Relaxed structures from a DFT study of RuO4 adsorbed on diamond(100)-(2×1), with one H on each dimer atom

They can include metastable forms and reference structures, such as a clean host or a free molecule. Learned potentials proposed many of the starting structures, and made any amorphous part.

A slab (C128H32O4Ru), relaxed in r2SCAN+rVV10 with the first 64 atoms held:
165
Lattice="10.0616 0 0 0 10.0616 0 0 0 25" pbc="T T F"
H 0 0.053 5.001
H 2.515 0.054 5
H 5.031 0.055 5
H 7.546 0.054 5
H 0 2.539 5.028
H 2.516 2.54 5.028
H 5.031 2.541 5.029
H 7.546 2.54 5.028
H 0 5.085 5
H 2.516 5.085 5
H 5.031 5.085 5.001
H 7.546 5.085 5
H 0 7.57 5.028
H 2.517 7.57 5.029
H 5.031 7.57 5.028
H 7.545 7.57 5.029
C 0 0.473 6.012
C 2.515 0.473 6.011
C 5.031 0.474 6.012
C 7.546 0.473 6.011
C 0 2.096 6.029
C 2.515 2.097 6.029
C 5.031 2.097 6.03
C 7.546 2.097 6.029
C 0 5.504 6.012
C 2.515 5.504 6.012
C 5.031 5.504 6.012
C 7.546 5.504 6.012
C 0 7.127 6.03
C 2.516 7.127 6.03
C 5.031 7.127 6.029
C 7.546 7.127 6.03
C 1.258 0.11 6.818
C 3.773 0.11 6.818
C 6.288 0.11 6.818
C 8.804 0.11 6.818
C 1.258 2.446 6.843
C 3.773 2.446 6.844
C 6.289 2.446 6.844
C 8.804 2.446 6.843
C 1.258 5.141 6.818
C 3.773 5.141 6.819
C 6.288 5.141 6.819
C 8.804 5.141 6.818
C 1.258 7.477 6.843
C 3.774 7.477 6.843
C 6.288 7.477 6.843
C 8.804 7.477 6.843
C 1.258 3.808 7.638
C 3.773 3.808 7.638
C 6.289 3.808 7.638
C 8.804 3.808 7.638
C 1.258 8.839 7.638
C 3.773 8.839 7.638
C 6.288 8.839 7.638
C 8.804 8.839 7.638
C 1.258 1.258 7.823
C 3.773 1.258 7.823
C 6.288 1.258 7.823
C 8.804 1.258 7.823
C 1.258 6.289 7.823
C 3.773 6.289 7.824
C 6.288 6.289 7.824
C 8.804 6.289 7.823
C 0 3.808 8.563
C 2.515 3.808 8.563
C 5.031 3.808 8.564
C 7.546 3.808 8.563
C 0 8.839 8.563
C 2.516 8.839 8.563
C 5.031 8.839 8.564
C 7.546 8.839 8.563
C 0 1.26 8.675
C 2.515 1.26 8.675
C 5.031 1.26 8.675
C 7.546 1.26 8.675
C 0 6.29 8.674
C 2.515 6.291 8.675
C 5.03 6.291 8.675
C 7.546 6.291 8.674
C 0 2.555 9.456
C 2.515 2.556 9.456
C 5.031 2.556 9.456
C 7.546 2.555 9.456
C 0 7.587 9.455
C 2.516 7.587 9.456
C 5.031 7.587 9.457
C 7.546 7.587 9.455
C 0 0.009 9.569
C 2.516 0.008 9.569
C 5.031 0.008 9.569
C 7.546 0.008 9.568
C 0 5.039 9.568
C 2.516 5.039 9.568
C 5.031 5.039 9.569
C 7.546 5.039 9.568
C 1.258 2.558 10.308
C 3.773 2.558 10.308
C 6.289 2.558 10.308
C 8.804 2.558 10.307
C 1.258 7.588 10.305
C 3.773 7.588 10.307
C 6.289 7.588 10.307
C 8.804 7.588 10.305
C 1.257 0.008 10.495
C 3.773 0.008 10.495
C 6.289 0.009 10.494
C 8.804 0.008 10.494
C 1.258 5.039 10.493
C 3.773 5.039 10.494
C 6.289 5.039 10.495
C 8.804 5.039 10.493
C 1.258 1.371 11.289
C 3.773 1.371 11.289
C 6.289 1.371 11.289
C 8.804 1.371 11.289
C 1.258 3.707 11.312
C 3.773 3.706 11.312
C 6.289 3.706 11.313
C 8.804 3.706 11.312
C 1.259 6.402 11.285
C 3.773 6.402 11.289
C 6.289 6.402 11.289
C 8.803 6.402 11.285
C 1.258 8.737 11.312
C 3.773 8.737 11.313
C 6.288 8.737 11.312
C 8.803 8.737 11.311
C 0 1.722 12.103
C 2.515 1.721 12.103
C 5.031 1.721 12.102
C 7.547 1.721 12.103
C 0 3.345 12.12
C 2.515 3.344 12.119
C 5.031 3.344 12.119
C 7.547 3.344 12.12
C 0 6.751 12.095
C 2.514 6.752 12.102
C 5.031 6.752 12.102
C 7.548 6.753 12.102
C 0 8.372 12.117
C 2.515 8.373 12.119
C 5.031 8.375 12.119
C 7.546 8.376 12.117
H -0.001 1.28 13.104
H 2.515 1.28 13.104
H 5.031 1.281 13.104
H 7.548 1.28 13.104
H 2.514 3.764 13.13
H 5.031 3.764 13.13
H 7.55 3.765 13.13
H 10.06 3.766 13.13
H 0.002 6.291 13.086
H 2.511 6.317 13.105
H 5.031 6.313 13.105
H 7.551 6.315 13.106
H 2.51 8.787 13.131
H 5.032 8.794 13.129
H 7.55 8.793 13.127
H 10.06 8.796 13.127
O 1.257 7.502 15.2
O 8.643 8.149 15.265
O 9.417 5.506 15.413
Ru 9.818 7.088 15.864
O 9.893 7.211 17.544

A slab (C128H32O4Ru), relaxed in r2SCAN+rVV10 with the first 64 atoms held:
165
Lattice="10.0616 0 0 0 10.0616 0 0 0 25" pbc="T T F"
H 0 0.053 5.001
H 2.515 0.054 5
H 5.031 0.055 5
H 7.546 0.054 5
H 0 2.539 5.028
H 2.516 2.54 5.028
H 5.031 2.541 5.029
H 7.546 2.54 5.028
H 0 5.085 5
H 2.516 5.085 5
H 5.031 5.085 5.001
H 7.546 5.085 5
H 0 7.57 5.028
H 2.517 7.57 5.029
H 5.031 7.57 5.028
H 7.545 7.57 5.029
C 0 0.473 6.012
C 2.515 0.473 6.011
C 5.031 0.474 6.012
C 7.546 0.473 6.011
C 0 2.096 6.029
C 2.515 2.097 6.029
C 5.031 2.097 6.03
C 7.546 2.097 6.029
C 0 5.504 6.012
C 2.515 5.504 6.012
C 5.031 5.504 6.012
C 7.546 5.504 6.012
C 0 7.127 6.03
C 2.516 7.127 6.03
C 5.031 7.127 6.029
C 7.546 7.127 6.03
C 1.258 0.11 6.818
C 3.773 0.11 6.818
C 6.288 0.11 6.818
C 8.804 0.11 6.818
C 1.258 2.446 6.843
C 3.773 2.446 6.844
C 6.289 2.446 6.844
C 8.804 2.446 6.843
C 1.258 5.141 6.818
C 3.773 5.141 6.819
C 6.288 5.141 6.819
C 8.804 5.141 6.818
C 1.258 7.477 6.843
C 3.774 7.477 6.843
C 6.288 7.477 6.843
C 8.804 7.477 6.843
C 1.258 3.808 7.638
C 3.773 3.808 7.638
C 6.289 3.808 7.638
C 8.804 3.808 7.638
C 1.258 8.839 7.638
C 3.773 8.839 7.638
C 6.288 8.839 7.638
C 8.804 8.839 7.638
C 1.258 1.258 7.823
C 3.773 1.258 7.823
C 6.288 1.258 7.823
C 8.804 1.258 7.823
C 1.258 6.289 7.823
C 3.773 6.289 7.824
C 6.288 6.289 7.824
C 8.804 6.289 7.823
C 0 3.808 8.563
C 2.516 3.808 8.564
C 5.031 3.808 8.564
C 7.546 3.808 8.564
C 0 8.839 8.563
C 2.516 8.839 8.563
C 5.031 8.839 8.564
C 7.546 8.839 8.563
C 0 1.26 8.675
C 2.516 1.26 8.675
C 5.031 1.26 8.675
C 7.546 1.26 8.675
C 0 6.29 8.674
C 2.516 6.291 8.675
C 5.031 6.291 8.675
C 7.546 6.291 8.674
C 0 2.555 9.456
C 2.515 2.555 9.456
C 5.031 2.555 9.456
C 7.546 2.555 9.456
C 0 7.587 9.455
C 2.515 7.587 9.456
C 5.031 7.587 9.457
C 7.546 7.587 9.456
C 0 0.009 9.568
C 2.516 0.008 9.568
C 5.031 0.008 9.569
C 7.546 0.008 9.568
C 0 5.039 9.568
C 2.515 5.039 9.569
C 5.031 5.039 9.569
C 7.546 5.039 9.569
C 1.258 2.558 10.308
C 3.773 2.558 10.308
C 6.289 2.558 10.308
C 8.804 2.558 10.308
C 1.258 7.588 10.305
C 3.773 7.588 10.307
C 6.289 7.588 10.307
C 8.804 7.588 10.305
C 1.258 0.008 10.494
C 3.773 0.008 10.495
C 6.289 0.008 10.495
C 8.804 0.008 10.493
C 1.258 5.039 10.494
C 3.773 5.039 10.495
C 6.289 5.039 10.495
C 8.804 5.04 10.494
C 1.258 1.371 11.289
C 3.773 1.371 11.289
C 6.288 1.371 11.289
C 8.804 1.371 11.289
C 1.258 3.706 11.312
C 3.773 3.706 11.313
C 6.288 3.706 11.312
C 8.804 3.706 11.313
C 1.258 6.402 11.287
C 3.773 6.402 11.288
C 6.289 6.402 11.289
C 8.803 6.402 11.288
C 1.258 8.737 11.31
C 3.773 8.737 11.313
C 6.289 8.738 11.313
C 8.803 8.737 11.31
C 0 1.72 12.103
C 2.515 1.721 12.104
C 5.031 1.721 12.102
C 7.546 1.721 12.102
C 0 3.344 12.12
C 2.515 3.344 12.12
C 5.031 3.344 12.119
C 7.546 3.344 12.119
C 0 6.753 12.1
C 2.515 6.752 12.102
C 5.031 6.752 12.102
C 7.547 6.753 12.102
C 0 8.376 12.113
C 2.515 8.374 12.119
C 5.031 8.374 12.119
C 7.547 8.374 12.118
H 0.002 1.278 13.104
H 2.513 1.278 13.105
H 5.03 1.28 13.104
H 7.547 1.28 13.104
H 0.002 3.764 13.13
H 2.514 3.765 13.13
H 5.03 3.763 13.13
H 7.547 3.764 13.13
H 2.513 6.312 13.103
H 5.03 6.313 13.104
H 7.551 6.318 13.106
H 10.06 6.304 13.098
H 2.511 8.794 13.129
H 5.03 8.793 13.13
H 7.552 8.789 13.131
H 10.058 8.814 13.115
O 8.918 7.544 15.206
O 1.078 9.172 15.322
O 1.372 6.427 15.373
Ru 0.402 7.721 15.873
O 0.295 7.741 17.556
